Relaxed structures: RaMnTeO6

One point defect at a time was put into RaMnTeO6: Mn interstitial; Ra interstitial; Ar interstitial. The perfect cell has 27 atoms. Its lattice was held, and the atoms relaxed.

A neutral Mn interstitial in RaMnTeO6 (P312), 27-atom cell, spin-polarized, relaxed in r2SCAN:
{"group": "R32", "cell": {"a": 8.873, "c": 18.022}, "sites": [["Mn", "3a", 0, 0, 0], ["Mn", "9e", 0, 0.6703, 0.5], ["O", "18f", 0.0727, 0.8795, 0.0903], ["O", "18f", 0.073, 0.8726, 0.7786], ["O", "18f", 0.0756, 0.8723, 0.4404], ["Ra", "9d", 0, 0.3693, 0], ["Te", "3b", 0, 0, 0.5], ["Te", "6c", 0, 0, 0.1596]]}

A neutral Mn interstitial in RaMnTeO6 (P312), 27-atom cell, spin-polarized, relaxed in PBEsol:
{"group": "R32", "cell": {"a": 8.872, "c": 17.815}, "sites": [["Mn", "3a", 0, 0, 0], ["Mn", "9e", 0, 0.6702, 0.5], ["O", "18f", 0.0717, 0.8782, 0.0891], ["O", "18f", 0.0728, 0.8708, 0.7772], ["O", "18f", 0.0746, 0.8697, 0.4392], ["Ra", "9d", 0, 0.3667, 0], ["Te", "3b", 0, 0, 0.5], ["Te", "6c", 0, 0, 0.1601]]}

A neutral Ra interstitial in RaMnTeO6 (P312), 27-atom cell, spin-polarized, relaxed in r2SCAN:
{"group": "R32", "cell": {"a": 8.873, "c": 18.022}, "sites": [["Mn", "9e", 0, 0.6666, 0.5], ["O", "18f", 0.0578, 0.8618, 0.4378], ["O", "18f", 0.0701, 0.8465, 0.761], ["O", "18f", 0.0956, 0.8864, 0.1189], ["Ra", "3a", 0, 0, 0], ["Ra", "9d", 0, 0.3932, 0], ["Te", "3b", 0, 0, 0.5], ["Te", "6c", 0, 0, 0.1836]]}

A neutral Ra interstitial in RaMnTeO6 (P312), 27-atom cell, spin-polarized, relaxed in PBEsol:
{"group": "R32", "cell": {"a": 8.872, "c": 17.815}, "sites": [["Mn", "9e", 0, 0.6664, 0.5], ["O", "18f", 0.057, 0.8599, 0.4367], ["O", "18f", 0.0695, 0.8455, 0.7602], ["O", "18f", 0.0957, 0.8846, 0.1179], ["Ra", "3a", 0, 0, 0], ["Ra", "9d", 0, 0.3911, 0], ["Te", "3b", 0, 0, 0.5], ["Te", "6c", 0, 0, 0.1837]]}

A neutral Ar interstitial in RaMnTeO6 (P312), 27-atom cell, spin-polarized, relaxed in r2SCAN:
{"group": "R32", "cell": {"a": 8.873, "c": 18.022}, "sites": [["Ar", "3a", 0, 0, 0], ["Mn", "9e", 0, 0.669, 0.5], ["O", "18f", 0.0643, 0.8646, 0.4381], ["O", "18f", 0.0708, 0.8613, 0.7672], ["O", "18f", 0.0941, 0.8814, 0.117], ["Ra", "9d", 0, 0.3548, 0], ["Te", "3b", 0, 0, 0.5], ["Te", "6c", 0, 0, 0.1745]]}

A neutral Ar interstitial in RaMnTeO6 (P312), 27-atom cell, spin-polarized, relaxed in PBEsol:
{"group": "R32", "cell": {"a": 8.872, "c": 17.815}, "sites": [["Ar", "3a", 0, 0, 0], ["Mn", "9e", 0, 0.6689, 0.5], ["O", "18f", 0.064, 0.863, 0.4369], ["O", "18f", 0.071, 0.8598, 0.7664], ["O", "18f", 0.0947, 0.8801, 0.1163], ["Ra", "9d", 0, 0.3538, 0], ["Te", "3b", 0, 0, 0.5], ["Te", "6c", 0, 0, 0.1746]]}
